Relaxed structures from a DFT study of interstitial H near the interface of amorphous SiO2 on amorphous InGaZnO4 (model 2)

They can include metastable forms and reference structures, such as a clean host or a free molecule. Learned potentials proposed many of the starting structures, and made any amorphous part.

A periodic cell (Ga20HIn20O150Si35Zn20, charge -1), relaxed in r2SCAN:
246
Lattice="11 0 0 0 11 0 0 0 26.7144" pbc="T T T"
In 8.341 5.713 0.028
O 6.969 1.422 0.131
O 3.593 9.144 0.124
Zn 9.009 1.182 0.21
In 0.038 9.053 0.151
O 7.238 3.902 0.507
Zn 10.709 3.569 0.606
O 6.722 6.855 0.8
Zn 5.88 0.108 0.89
O 6.813 9.445 0.94
O 9.745 10.599 1.007
Ga 2.578 10.597 1.071
Zn 2.751 7.645 1.232
O 9.841 7.927 1.482
Zn 2.35 2.614 1.662
O 3.974 6.277 1.7
O 4.253 0.103 1.794
O 9.538 2.45 1.792
O 1.53 9.232 1.812
O 1.003 4.133 2.012
O 1.638 0.911 2.14
O 9.056 5.354 2.067
In 8.502 9.273 2.312
Zn 10.564 0.776 2.425
Zn 10.729 6.518 2.363
In 7.876 3.451 2.576
In 5.719 6.689 2.629
O 3.513 3.356 2.944
O 1.499 6.866 2.954
In 2.829 5.275 3.174
O 6.592 2.036 3.391
Ga 4.568 10.288 3.449
O 7.464 7.66 3.489
O 6.743 5.078 3.645
Ga 1.639 8.613 3.625
O 8.92 10.874 3.557
O 3.55 8.774 3.72
In 0.043 3.624 3.779
Ga 8.485 6.002 3.816
O 6.359 10.204 3.779
Zn 4.792 2.414 3.989
Zn 1.916 0.845 4.223
O 0.161 1.655 4.244
Ga 7.343 0.694 4.444
O 9.13 4.074 4.395
O 4.422 6.265 4.429
O 10.065 6.713 4.437
O 3.85 0.643 4.481
O 0.917 10.029 4.603
Zn 10.083 0.126 5.141
O 1.524 4.645 5.076
Zn 6.86 8.696 5.13
Ga 5.717 5.138 5.324
Ga 3.704 7.727 5.463
O 4.547 3.647 5.584
O 1.78 7.791 5.55
O 8.62 1.355 5.669
O 5.016 9.017 5.991
Ga 2.748 3.621 6.121
In 0.239 6.326 6.117
O 6.623 6.727 6.13
O 8.29 9.575 6.106
O 6.159 0.961 6.234
O 2.359 1.8 6.283
In 9.021 3.257 6.408
O 7.023 4.219 6.401
Ga 1.07 9.478 6.447
In 4.277 0.083 6.501
O 10.967 10.968 6.918
O 3.949 6.677 7.036
O 9.53 5.304 7.136
Zn 7.846 0.387 7.29
Zn 6.134 2.682 7.253
Ga 7.713 5.788 7.315
O 2.665 9.89 7.255
Ga 0.877 1.478 7.398
O 10.875 3.014 7.41
O 10.845 8.316 7.432
Zn 5.553 7.733 7.495
Ga 9.028 8.833 7.576
O 2.78 4.111 7.885
O 8.018 2.272 8.128
O 1.038 6.087 8.173
Ga 2.938 5.947 8.355
O 8.174 7.399 8.355
O 4.405 0.593 8.581
Zn 10.984 4.49 8.672
Zn 3.314 2.494 8.847
O 8.344 10.118 8.785
O 5.365 3.047 8.98
O 1.648 1.416 9.073
O 7.149 5.239 9.055
O 5.387 8.7 9.069
Ga 0.627 7.805 9.21
In 3.518 9.69 9.156
O 2.538 7.734 9.543
Ga 8.568 2.68 9.81
O 4.117 5.73 9.809
Ga 8.682 6.154 9.803
Ga 5.61 4.629 9.891
O 0.464 9.56 10.012
Zn 9.799 10.563 10.024
O 9.456 4.366 10.139
O 9.934 1.495 10.161
O 10.297 7.05 10.221
In 7.017 8.926 10.286
In 5.239 1.31 10.415
Ga 0.671 1.976 10.499
O 3.657 2.615 10.833
O 1.022 3.8 10.796
O 3.466 10.563 11.046
O 7.309 2.112 11.08
Ga 3.663 7.056 11.131
O 7.847 7.096 11.167
O 6.06 10.588 11.307
O 8.701 9.71 11.515
Ga 2.715 3.898 11.643
O 5.846 4.712 11.722
In 1.538 10.088 11.713
Zn 10.551 4.64 11.888
O 5.265 7.83 11.872
O 0.891 1.076 12.071
O 2.956 5.659 12.245
In 9.633 7.913 12.234
O 2.669 8.242 12.271
In 7.591 0.364 12.437
Zn 6.837 3.342 12.632
O 10.759 6.266 12.825
In 6.653 6.372 12.75
In 4.362 9.613 12.75
Zn 1.447 6.998 13.167
O 0.264 9.045 13.265
O 2.557 3.381 13.409
O 8.039 4.672 13.433
O 6.125 1.791 13.466
O 10.292 3.377 13.518
O 8.969 0.695 13.821
O 8.14 7.534 13.807
O 2.401 10.481 13.771
In 0.932 2.054 13.875
O 5.561 10.437 14.194
In 3.432 5.016 14.283
O 5.261 6.149 14.398
Si 9.12 4.016 14.476
Si 1.101 9.827 14.452
Si 5.564 0.957 14.754
O 0.133 0.034 14.985
O 2.149 6.464 15.069
Si 9.49 10.958 15.129
O 4.114 1.511 15.231
Si 8.166 8.057 15.339
O 8.911 9.476 15.303
O 8.239 2.976 15.359
O 9.809 4.957 15.6
O 4.015 8.193 15.566
O 1.596 2.423 15.728
Si 5.279 7.181 15.688
O 1.415 8.876 15.704
O 6.604 8.056 15.803
O 6.559 1.119 16.037
Si 2.505 7.74 16.03
Si 3.11 2.345 16.174
O 3.797 3.935 16.197
O 8.951 7.203 16.441
O 9.153 0.772 16.47
Si 7.946 1.838 16.47
O 5.033 6.183 16.933
Si 9.403 5.745 16.955
Si 4.595 4.717 17.442
O 2.525 7.532 17.608
O 3.129 1.814 17.681
O 5.869 3.857 17.834
O 8.179 5.05 17.758
O 7.945 2.43 17.968
O 10.653 5.872 17.958
Si 7.366 3.848 18.465
O 0.77 0.698 18.662
O 3.618 4.856 18.685
Si 2.067 1.673 18.898
Si 2.425 7.902 19.187
O 1.523 3.139 19.294
Si 10.75 6.345 19.521
O 2.665 9.458 19.485
O 10.047 9.727 19.579
O 1.005 7.351 19.677
Si 10.877 0.074 19.906
O 9.425 7.166 19.922
O 3.574 7.114 19.994
O 2.996 1.014 20.053
O 7.34 3.954 20.067
Si 3.772 5.532 20.164
O 0.052 5.013 20.417
O 9.905 1.258 20.465
Si 1.284 3.984 20.65
O 5.248 5.352 20.728
Si 9.49 8.642 20.727
Si 2.56 10.579 20.674
O 2.618 4.835 21.041
O 0.996 10.713 21.052
O 7.964 8.989 21.19
Si 6.497 4.54 21.333
H 10.519 8.362 21.721
O 1.078 2.904 21.824
Si 9.244 0.972 21.94
O 3.467 10.249 21.928
O 7.624 0.813 22.003
O 5.871 3.355 22.225
O 7.408 5.526 22.196
O 9.53 10.446 22.33
O 5.997 9.902 22.402
Si 7.663 10.136 22.377
O 9.876 2.065 22.972
Si 4.672 10.56 22.957
O 4.862 1.145 23.234
Si 0.425 2.443 23.212
O 9.662 5.065 23.425
Si 5.319 2.638 23.541
Si 8.261 5.906 23.514
O 8.781 7.44 23.471
O 1.228 1.268 24.015
O 7.867 9.8 24.021
O 3.965 3.371 24.14
O 0.616 3.645 24.273
O 0.947 6.162 24.314
O 4.115 9.973 24.373
Si 10.821 5.016 24.519
Si 8.91 8.675 24.515
O 6.451 2.782 24.715
O 3.243 7.443 24.803
O 7.501 5.562 24.873
O 10.387 9.079 24.949
Si 2.102 6.459 25.404
Si 4.094 8.715 25.359
O 5.636 8.241 25.507
Si 1.167 1.324 25.639
Si 3.468 3.561 25.659
O 2.807 5.022 25.867
O 8.245 8.059 25.927
O 10.248 4.995 26.065
O 10.76 1.902 26.204
O 2.358 2.426 26.218
Si 6.352 2.877 26.328
O 1.542 10.882 26.258
O 4.753 3.183 26.63
Si 6.782 8.196 26.603
O 1.375 7.181 26.654

A periodic cell (Ga20HIn20O150Si35Zn20, charge +1), relaxed in r2SCAN:
246
Lattice="11 0 0 0 11 0 0 0 26.7144" pbc="T T T"
In 10.962 9.006 0.031
O 3.355 9.002 0.119
O 7.096 1.424 0.247
In 8.409 5.885 0.155
Zn 9.079 1.151 0.293
O 7.278 3.99 0.583
Zn 10.66 3.592 0.685
O 6.697 7.003 0.782
O 9.759 10.503 1.015
O 6.693 9.568 1.087
Ga 2.5 10.504 1.097
Zn 2.572 7.487 1.223
O 9.689 7.724 1.206
Zn 6.046 0.398 1.501
O 3.931 6.235 1.706
Zn 2.309 2.518 1.785
O 1.364 9.135 1.773
O 4.194 10.99 1.806
O 9.545 2.41 1.874
O 1.006 4.062 2.056
O 9.068 5.315 2.139
O 1.586 0.812 2.168
In 8.479 9.183 2.268
Zn 10.666 6.532 2.381
Zn 10.544 0.689 2.499
In 7.873 3.419 2.631
In 5.693 6.646 2.613
O 3.567 3.327 2.909
O 1.45 6.813 2.93
O 6.533 1.86 3.213
In 2.817 5.221 3.205
O 7.457 7.619 3.483
Ga 4.476 10.214 3.481
Ga 1.568 8.56 3.637
O 8.884 10.778 3.55
O 6.722 5.034 3.658
O 3.462 8.715 3.721
In 0.021 3.58 3.823
O 6.286 10.179 3.788
Ga 8.464 5.963 3.885
Zn 4.768 2.358 4.024
Zn 1.875 0.798 4.313
O 0.131 1.609 4.278
O 9.105 4.056 4.436
O 4.412 6.243 4.428
O 10.046 6.732 4.441
O 3.812 0.605 4.504
Ga 7.302 0.629 4.469
O 0.861 9.984 4.615
O 1.523 4.616 5.075
Zn 6.848 8.662 5.135
Zn 10.029 0.071 5.173
Ga 5.691 5.127 5.354
Ga 3.672 7.694 5.471
O 8.586 1.355 5.632
O 4.531 3.617 5.577
O 1.747 7.755 5.554
O 4.987 8.995 5.969
Ga 2.735 3.598 6.148
In 0.211 6.322 6.15
O 6.624 6.72 6.134
O 8.267 9.574 6.12
O 6.142 0.965 6.214
O 2.329 1.782 6.296
In 9.008 3.241 6.448
O 6.999 4.211 6.429
In 4.27 0.061 6.523
Ga 1.05 9.462 6.471
O 10.951 10.961 6.936
O 3.954 6.648 7.036
O 9.516 5.301 7.129
Zn 7.836 0.381 7.303
Zn 6.125 2.67 7.291
Ga 7.7 5.784 7.345
O 2.653 9.871 7.267
Ga 0.861 1.468 7.437
O 10.868 3.013 7.433
Zn 5.533 7.738 7.503
O 10.833 8.309 7.458
Ga 9.013 8.829 7.598
O 2.785 4.102 7.904
O 8.024 2.251 8.142
O 1.044 6.085 8.195
Ga 2.948 5.941 8.377
O 8.168 7.392 8.374
O 4.402 0.609 8.585
Zn 0.006 4.484 8.706
O 8.35 10.121 8.803
Zn 3.315 2.498 8.886
O 5.377 3.051 9.019
O 1.644 1.425 9.107
O 7.172 5.224 9.091
O 5.392 8.734 9.064
Ga 0.642 7.811 9.242
In 3.509 9.708 9.18
O 2.555 7.739 9.553
Ga 8.59 2.691 9.821
O 4.144 5.745 9.822
Ga 8.696 6.162 9.832
Ga 5.628 4.633 9.938
Zn 9.823 10.563 10.025
O 0.495 9.569 10.053
O 9.949 1.499 10.192
O 9.485 4.374 10.157
O 10.309 7.062 10.246
In 7.009 8.934 10.319
In 5.243 1.319 10.442
Ga 0.681 1.993 10.546
O 1.042 3.817 10.839
O 3.669 2.636 10.867
O 7.335 2.15 11.095
Ga 3.692 7.089 11.135
O 3.492 10.605 11.062
O 7.876 7.115 11.202
O 6.093 10.619 11.335
O 8.728 9.73 11.534
Ga 2.738 3.926 11.679
O 5.873 4.744 11.772
In 1.567 10.128 11.757
Zn 10.585 4.68 11.92
O 5.304 7.866 11.871
O 0.916 1.114 12.128
O 2.979 5.702 12.252
In 9.659 7.946 12.26
O 2.713 8.284 12.284
In 7.659 0.408 12.429
Zn 6.903 3.383 12.659
In 6.687 6.412 12.789
In 4.408 9.658 12.763
O 10.788 6.307 12.86
Zn 1.464 7.077 13.192
O 0.315 9.066 13.333
O 6.226 1.816 13.491
O 2.606 3.446 13.46
O 8.078 4.72 13.508
O 10.345 3.441 13.597
O 2.451 10.51 13.812
O 8.982 0.724 13.879
In 0.983 2.113 13.927
O 8.174 7.576 13.868
O 5.6 10.467 14.226
In 3.48 5.125 14.272
O 5.301 6.262 14.448
Si 9.174 4.085 14.549
Si 1.151 9.875 14.506
Si 5.645 0.989 14.767
O 0.183 0.096 15.017
O 2.193 6.547 15.109
Si 9.54 0 15.172
O 4.2 1.586 15.217
Si 8.2 8.115 15.389
O 9 9.504 15.379
O 8.313 3.049 15.459
O 9.868 5.042 15.679
Si 5.32 7.282 15.742
O 4.05 8.283 15.652
O 1.693 2.489 15.776
O 1.456 8.955 15.794
O 6.641 8.17 15.873
O 6.619 1.156 16.072
Si 3.232 2.467 16.136
Si 2.543 7.808 16.086
O 3.926 4.048 16.169
O 9.21 0.81 16.527
Si 7.999 1.877 16.522
O 8.905 7.249 16.552
Si 9.482 5.825 17.035
O 5.101 6.287 17.006
Si 4.691 4.794 17.455
O 3.313 2.035 17.683
O 2.577 7.559 17.674
O 5.989 3.979 17.868
O 8.361 5.074 17.938
O 7.98 2.447 18.038
O 10.735 6.098 18.027
O 0.937 0.797 18.341
Si 7.459 3.883 18.538
O 3.704 4.835 18.713
H 7.411 8.618 18.667
Si 2.151 1.823 18.769
O 10.287 9.659 18.925
O 1.459 3.187 19.274
Si 2.581 7.902 19.25
Si 10.985 0.041 19.409
O 7.697 9.074 19.462
Si 10.883 6.477 19.605
O 2.938 9.449 19.566
O 1.153 7.447 19.828
O 9.805 0.988 20.04
O 2.997 1.109 19.961
Si 9.226 8.919 19.956
O 3.688 7.051 20.055
O 9.614 7.352 20.119
O 7.398 3.965 20.156
Si 3.809 5.452 20.215
O 0.071 5.1 20.452
Si 2.565 10.678 20.547
Si 1.24 3.992 20.662
O 0.957 10.681 20.699
O 5.228 5.208 20.898
O 2.616 4.767 21.057
Si 6.559 4.499 21.438
O 9.321 9.79 21.354
Si 9.256 0.426 21.46
O 7.659 0.703 21.767
O 0.909 2.893 21.797
O 3.325 10.621 21.971
O 6.035 3.211 22.312
O 7.397 5.521 22.337
O 5.807 9.709 22.477
O 10.077 1.133 22.647
Si 6.92 10.828 22.88
Si 4.457 10.424 23.037
Si 0.184 2.235 23.08
O 5.534 0.844 23.401
O 8.2 7.88 23.365
O 9.733 5.856 23.54
Si 8.157 6.253 23.583
Si 5.573 2.564 23.683
O 10.483 3.419 23.904
O 7.916 10.381 24.039
O 1.245 1.487 24.068
O 4.095 2.942 24.222
O 1.162 5.468 24.318
O 3.807 9.883 24.369
Si 10.633 4.924 24.477
Si 8.701 8.963 24.468
O 6.678 2.821 24.823
O 3.221 7.282 24.761
O 10.251 9.152 24.794
O 7.541 5.835 24.99
Si 2.177 6.165 25.376
Si 3.924 8.608 25.399
O 5.52 8.418 25.536
Si 1.167 1.339 25.688
Si 3.608 3.358 25.742
O 3.112 4.877 25.857
O 8.061 8.517 25.895
O 10.166 4.911 26.051
O 1.499 10.852 26.223
O 10.783 1.923 26.267
O 2.398 2.363 26.281
Si 6.502 2.864 26.456
O 1.33 6.931 26.52
O 4.88 2.998 26.695
Si 6.653 8.403 26.669

A periodic cell (Ga20HIn20O150Si35Zn20, net moment 1 μB), relaxed in r2SCAN:
246
Lattice="11 0 0 0 11 0 0 0 26.7144" pbc="T T T"
O 6.989 1.463 0.13
In 0.013 8.989 0.053
O 3.46 9.049 0.12
Zn 8.996 1.117 0.23
In 8.403 5.867 0.193
O 7.22 3.991 0.52
Zn 10.672 3.499 0.628
O 6.677 7.007 0.739
O 6.805 9.603 0.937
O 9.744 10.48 0.943
Ga 2.537 10.517 1.097
O 9.678 7.702 1.189
Zn 2.652 7.56 1.264
Zn 6.048 0.394 1.425
O 3.937 6.221 1.669
O 4.219 0.006 1.806
O 9.485 2.361 1.761
Zn 2.304 2.528 1.754
O 1.412 9.162 1.799
O 0.973 4.04 2.014
O 1.586 0.823 2.13
O 9.055 5.28 2.125
In 8.485 9.167 2.255
Zn 10.533 0.696 2.434
Zn 10.663 6.521 2.379
In 7.849 3.394 2.57
In 5.688 6.635 2.596
O 3.563 3.322 2.886
O 1.454 6.812 2.912
O 6.53 1.826 3.163
In 2.813 5.216 3.177
O 7.457 7.592 3.446
Ga 4.498 10.198 3.468
O 8.904 10.778 3.501
O 6.703 5.007 3.623
Ga 1.58 8.556 3.64
O 3.485 8.691 3.685
O 6.314 10.141 3.733
In 0.029 3.598 3.825
Ga 8.451 5.924 3.874
Zn 4.768 2.335 3.983
O 0.118 1.608 4.218
Zn 1.869 0.798 4.278
Ga 7.311 0.608 4.424
O 9.081 4.023 4.396
O 4.403 6.219 4.408
O 10.039 6.701 4.412
O 3.812 0.587 4.478
O 0.868 9.987 4.607
Zn 10.043 0.07 5.133
O 1.538 4.616 5.056
Zn 6.852 8.633 5.106
Ga 5.688 5.1 5.323
Ga 3.678 7.675 5.45
O 1.756 7.754 5.532
O 8.585 1.33 5.601
O 4.542 3.579 5.557
O 4.989 8.982 5.939
Ga 2.742 3.577 6.116
In 0.219 6.306 6.122
O 6.622 6.703 6.1
O 8.272 9.553 6.076
O 6.141 0.941 6.175
O 2.313 1.764 6.258
In 8.997 3.22 6.414
O 6.996 4.197 6.406
In 4.266 0.047 6.497
Ga 1.046 9.457 6.458
O 10.936 10.95 6.919
O 3.955 6.634 7.02
O 9.512 5.283 7.117
O 2.65 9.862 7.248
Zn 7.826 0.364 7.263
Zn 6.107 2.653 7.254
Ga 7.695 5.769 7.318
Ga 0.852 1.456 7.409
O 10.855 2.996 7.407
O 10.833 8.29 7.431
Zn 5.537 7.724 7.477
Ga 9.014 8.815 7.557
O 2.792 4.078 7.874
O 8.009 2.234 8.113
O 1.045 6.068 8.182
O 8.162 7.385 8.346
Ga 2.946 5.913 8.351
O 4.396 0.603 8.559
Zn 10.963 4.486 8.657
O 8.344 10.108 8.762
Zn 3.313 2.472 8.852
O 5.383 3.036 8.998
O 5.387 8.724 9.036
O 1.634 1.408 9.081
O 7.161 5.221 9.067
Ga 0.64 7.792 9.215
In 3.506 9.697 9.154
O 2.554 7.726 9.536
Ga 8.573 2.683 9.79
O 4.134 5.72 9.804
Ga 8.687 6.157 9.803
Ga 5.624 4.618 9.915
O 0.488 9.554 10.014
Zn 9.822 10.553 9.976
O 9.465 4.365 10.142
O 9.929 1.488 10.161
O 10.305 7.047 10.228
In 7.017 8.936 10.27
In 5.242 1.312 10.415
Ga 0.661 1.982 10.508
O 3.656 2.619 10.833
O 1.016 3.797 10.833
O 3.48 10.595 11.039
O 7.335 2.151 11.089
Ga 3.673 7.078 11.1
O 7.864 7.113 11.17
O 6.087 10.605 11.31
O 8.728 9.732 11.498
Ga 2.72 3.908 11.637
In 1.553 10.113 11.719
O 5.875 4.728 11.755
O 5.279 7.846 11.847
Zn 10.558 4.673 11.896
O 0.881 1.093 12.093
O 2.946 5.687 12.211
In 9.646 7.941 12.225
O 2.69 8.27 12.263
In 7.659 0.403 12.389
Zn 6.908 3.38 12.659
In 4.398 9.642 12.723
In 6.673 6.409 12.753
O 10.752 6.292 12.853
Zn 1.442 7.045 13.132
O 0.287 9.064 13.292
O 2.605 3.415 13.419
O 6.203 1.81 13.474
O 8.058 4.724 13.549
O 10.331 3.455 13.613
O 8.152 7.579 13.827
O 2.427 10.502 13.786
O 8.949 0.701 13.874
In 0.959 2.104 13.874
In 3.471 5.1 14.214
O 5.566 10.453 14.201
O 5.279 6.238 14.407
Si 1.127 9.86 14.467
Si 9.168 4.09 14.577
Si 5.615 0.972 14.737
O 0.162 0.073 15
O 2.162 6.504 15.057
O 4.169 1.556 15.209
Si 9.523 10.966 15.153
Si 8.154 8.103 15.352
O 9 9.466 15.369
O 8.307 3.027 15.461
O 4.014 8.249 15.611
O 1.647 2.485 15.726
Si 5.295 7.262 15.695
O 1.423 8.921 15.747
O 9.854 5.012 15.757
O 6.589 8.186 15.794
O 6.592 1.13 16.043
Si 2.508 7.768 16.021
Si 3.182 2.446 16.096
O 3.898 4.017 16.122
O 9.184 0.766 16.513
Si 7.977 1.835 16.49
O 8.797 7.204 16.52
O 5.11 6.252 16.956
Si 9.393 5.827 17.078
Si 4.665 4.767 17.395
O 3.206 2.015 17.647
O 2.535 7.5 17.607
O 5.932 3.915 17.843
O 7.946 2.384 18.015
O 8.291 5.029 17.961
O 10.554 6.221 18.15
O 0.772 0.83 18.325
Si 7.402 3.807 18.512
O 3.65 4.839 18.63
Si 2.038 1.822 18.73
O 1.391 3.215 19.24
Si 2.595 7.931 19.158
O 9.844 9.836 19.198
O 3.021 9.47 19.403
Si 10.877 0.104 19.47
Si 10.879 6.577 19.697
O 1.152 7.559 19.773
O 2.89 1.113 19.918
O 3.67 7.061 19.981
O 7.34 3.828 20.132
Si 3.798 5.467 20.119
O 9.965 1.2 20.269
O 0.121 5.177 20.496
O 9.729 7.485 20.453
O 0.969 10.513 20.525
Si 2.572 10.628 20.454
Si 1.258 4.015 20.64
Si 9.347 9.057 20.559
O 5.25 5.247 20.732
O 2.65 4.769 21.006
O 7.764 8.994 21.077
Si 6.438 4.379 21.353
O 7.775 0.592 21.735
Si 9.409 0.666 21.699
O 0.987 2.899 21.778
O 9.854 10.062 21.777
O 3.21 10.515 21.905
O 5.8 3.186 22.222
Si 7.236 10.121 22.191
O 7.296 5.372 22.294
O 5.663 9.912 22.302
H 8.176 7.786 22.374
O 9.995 1.583 22.876
Si 4.37 10.611 23.001
Si 0.429 2.304 23.167
O 8.449 7.488 23.275
O 4.867 1.08 23.43
O 9.634 5.218 23.428
Si 5.275 2.622 23.631
Si 8.149 5.796 23.576
O 7.899 9.902 23.67
O 1.33 1.245 24.009
O 3.922 3.358 24.18
O 0.357 3.517 24.2
O 0.981 6.006 24.284
O 3.8 9.864 24.293
Si 8.797 8.79 24.417
Si 10.774 4.961 24.54
O 6.457 2.867 24.726
O 3.27 7.309 24.812
O 10.315 8.996 24.757
O 7.534 5.697 25.003
Si 2.092 6.364 25.409
O 5.57 8.445 25.45
Si 3.97 8.674 25.366
Si 1.176 1.264 25.65
Si 3.451 3.501 25.729
O 8.08 8.298 25.761
O 2.751 4.94 25.931
O 10.201 4.944 26.064
O 10.753 1.831 26.171
O 2.357 2.348 26.227
O 1.506 10.796 26.232
Si 6.376 2.918 26.366
O 4.761 3.155 26.649
O 1.314 7.154 26.579
Si 6.681 8.383 26.595

A periodic cell (Ga20HIn20O150Si35Zn20, charge -1), relaxed in r2SCAN:
246
Lattice="11 0 0 0 11 0 0 0 26.7144" pbc="T T T"
In 0.01 8.981 0.046
O 6.977 1.451 0.107
O 3.454 9.04 0.104
Zn 8.985 1.102 0.218
In 8.406 5.865 0.198
O 7.217 3.985 0.507
Zn 10.668 3.485 0.629
O 6.675 7.007 0.725
O 6.804 9.605 0.93
O 9.741 10.47 0.929
Ga 2.534 10.513 1.087
O 9.674 7.685 1.166
Zn 2.645 7.553 1.262
Zn 6.059 0.401 1.45
O 9.467 2.346 1.735
O 3.934 6.217 1.659
Zn 2.295 2.522 1.776
O 1.41 9.156 1.785
O 4.218 10.995 1.79
O 0.967 4.027 2.009
O 1.576 0.815 2.111
O 9.05 5.271 2.123
In 8.486 9.157 2.255
Zn 10.522 0.699 2.429
Zn 10.653 6.515 2.386
In 7.847 3.389 2.569
In 5.682 6.641 2.593
O 3.585 3.325 2.859
O 1.451 6.809 2.903
O 6.526 1.809 3.142
In 2.817 5.213 3.177
O 7.455 7.589 3.44
Ga 4.492 10.192 3.458
O 8.902 10.778 3.492
O 6.694 5.003 3.617
Ga 1.575 8.553 3.636
O 3.48 8.685 3.674
O 6.309 10.136 3.725
In 0.036 3.611 3.845
Ga 8.443 5.918 3.877
Zn 4.767 2.331 3.975
O 0.116 1.608 4.205
Zn 1.863 0.792 4.276
Ga 7.307 0.602 4.421
O 9.069 4.019 4.393
O 4.4 6.216 4.41
O 10.033 6.702 4.406
O 3.806 0.585 4.464
O 0.863 9.986 4.6
Zn 10.043 0.07 5.128
O 1.56 4.617 5.057
Zn 6.847 8.627 5.103
Ga 5.688 5.096 5.32
Ga 3.675 7.671 5.449
O 1.756 7.757 5.526
O 8.583 1.326 5.596
O 4.55 3.567 5.554
O 4.983 8.981 5.935
Ga 2.752 3.569 6.118
In 0.222 6.301 6.115
O 6.622 6.703 6.103
O 8.267 9.55 6.072
O 6.138 0.938 6.167
O 2.316 1.755 6.26
In 8.993 3.218 6.411
O 6.992 4.198 6.413
In 4.257 0.05 6.489
Ga 1.043 9.453 6.455
O 10.933 10.947 6.917
O 3.952 6.635 7.025
O 9.508 5.28 7.131
O 2.645 9.862 7.247
Zn 7.821 0.362 7.257
Zn 6.1 2.65 7.253
Ga 7.689 5.769 7.326
Ga 0.853 1.451 7.411
O 10.854 2.99 7.405
O 10.835 8.286 7.434
Zn 5.532 7.728 7.477
Ga 9.017 8.812 7.551
O 2.8 4.067 7.878
O 8.009 2.231 8.112
O 1.051 6.067 8.191
Ga 2.949 5.9 8.354
O 8.162 7.389 8.358
O 4.395 0.603 8.556
Zn 10.95 4.492 8.639
O 8.352 10.111 8.757
Zn 3.317 2.462 8.856
O 5.391 3.029 9.006
O 5.388 8.723 9.041
O 1.631 1.403 9.086
O 7.162 5.223 9.081
Ga 0.648 7.787 9.216
In 3.505 9.697 9.152
O 2.563 7.725 9.549
Ga 8.577 2.687 9.785
O 4.133 5.709 9.813
Ga 8.694 6.157 9.807
Ga 5.626 4.612 9.924
O 0.505 9.553 10.015
Zn 9.843 10.551 9.956
O 9.47 4.366 10.148
O 9.926 1.486 10.173
O 10.315 7.046 10.24
In 7.036 8.938 10.253
In 5.244 1.299 10.417
Ga 0.66 1.984 10.512
O 3.658 2.613 10.84
O 1.02 3.792 10.858
O 3.494 10.601 11.042
O 7.345 2.158 11.094
Ga 3.674 7.082 11.098
O 7.874 7.115 11.18
O 6.107 10.597 11.324
O 8.755 9.734 11.492
Ga 2.73 3.909 11.638
In 1.565 10.115 11.723
O 5.869 4.725 11.771
Zn 10.564 4.681 11.895
O 5.281 7.834 11.854
O 0.877 1.088 12.097
O 2.94 5.694 12.214
In 9.657 7.943 12.225
O 2.699 8.278 12.277
In 7.702 0.414 12.363
Zn 6.906 3.375 12.663
In 4.425 9.645 12.71
In 6.679 6.411 12.753
O 10.754 6.29 12.872
Zn 1.445 7.05 13.129
O 0.295 9.064 13.31
O 2.627 3.418 13.428
O 6.227 1.794 13.482
O 10.334 3.444 13.622
O 8.057 4.716 13.571
O 8.157 7.583 13.839
O 2.428 10.52 13.798
O 8.939 0.682 13.903
In 0.978 2.106 13.869
In 3.489 5.114 14.204
O 5.55 10.44 14.229
O 5.294 6.25 14.424
Si 1.135 9.866 14.476
Si 9.174 4.078 14.584
Si 5.626 0.962 14.74
O 0.167 0.072 15.022
O 2.175 6.507 15.067
O 4.186 1.568 15.209
Si 9.532 10.954 15.173
Si 8.163 8.098 15.364
O 9.025 9.45 15.406
O 8.319 3.02 15.482
O 4.025 8.255 15.64
O 1.657 2.489 15.73
Si 5.308 7.272 15.71
O 9.869 4.999 15.765
O 6.601 8.196 15.817
O 1.437 8.929 15.761
Si 2.516 7.77 16.028
O 6.596 1.12 16.055
Si 3.195 2.456 16.088
O 3.91 4.026 16.125
O 9.188 0.753 16.536
Si 7.981 1.822 16.499
O 8.79 7.182 16.53
O 5.127 6.259 16.974
Si 9.406 5.814 17.081
Si 4.677 4.772 17.396
O 3.22 2.021 17.641
O 2.533 7.493 17.617
O 5.945 3.921 17.846
O 7.943 2.368 18.028
O 8.319 5.011 17.98
O 10.57 6.222 18.147
O 0.779 0.83 18.311
Si 7.411 3.798 18.518
O 3.661 4.837 18.631
Si 2.044 1.825 18.714
O 1.395 3.216 19.227
Si 2.599 7.928 19.163
O 9.854 9.831 19.18
O 3.027 9.467 19.407
Si 10.88 0.104 19.452
Si 10.886 6.575 19.695
O 1.157 7.558 19.786
O 2.893 1.114 19.905
O 3.673 7.058 19.988
O 7.343 3.821 20.137
Si 3.803 5.463 20.12
O 9.962 1.197 20.246
O 9.73 7.483 20.442
Si 2.574 10.633 20.447
O 0.125 5.173 20.493
Si 9.348 9.056 20.541
O 0.971 10.518 20.512
Si 1.26 4.009 20.632
O 5.253 5.244 20.736
O 2.652 4.763 21.001
O 7.763 8.996 21.048
Si 6.439 4.371 21.356
O 7.772 0.589 21.709
Si 9.406 0.666 21.678
O 0.988 2.884 21.759
O 9.853 10.063 21.756
O 3.208 10.53 21.899
O 5.796 3.173 22.211
Si 7.234 10.119 22.167
O 7.295 5.363 22.295
O 5.66 9.91 22.273
H 8.178 7.775 22.361
O 9.987 1.586 22.853
Si 4.374 10.605 22.993
Si 0.427 2.296 23.153
O 8.445 7.485 23.264
O 4.882 1.068 23.43
O 9.636 5.217 23.418
Si 5.277 2.615 23.628
Si 8.151 5.793 23.576
O 7.897 9.9 23.642
O 1.321 1.232 23.99
O 3.919 3.347 24.164
O 0.36 3.515 24.175
O 0.983 6 24.27
O 3.8 9.846 24.272
Si 8.794 8.794 24.405
Si 10.775 4.955 24.532
O 6.46 2.872 24.713
O 10.313 8.996 24.736
O 3.275 7.298 24.795
O 7.538 5.701 25.001
Si 2.095 6.357 25.398
O 5.571 8.445 25.439
Si 3.971 8.663 25.357
Si 1.171 1.255 25.636
Si 3.446 3.489 25.716
O 8.074 8.313 25.746
O 2.751 4.931 25.911
O 10.746 1.823 26.145
O 10.202 4.931 26.051
O 2.353 2.337 26.199
O 1.506 10.787 26.213
Si 6.375 2.911 26.357
O 4.758 3.146 26.628
O 1.317 7.148 26.563
Si 6.68 8.387 26.591
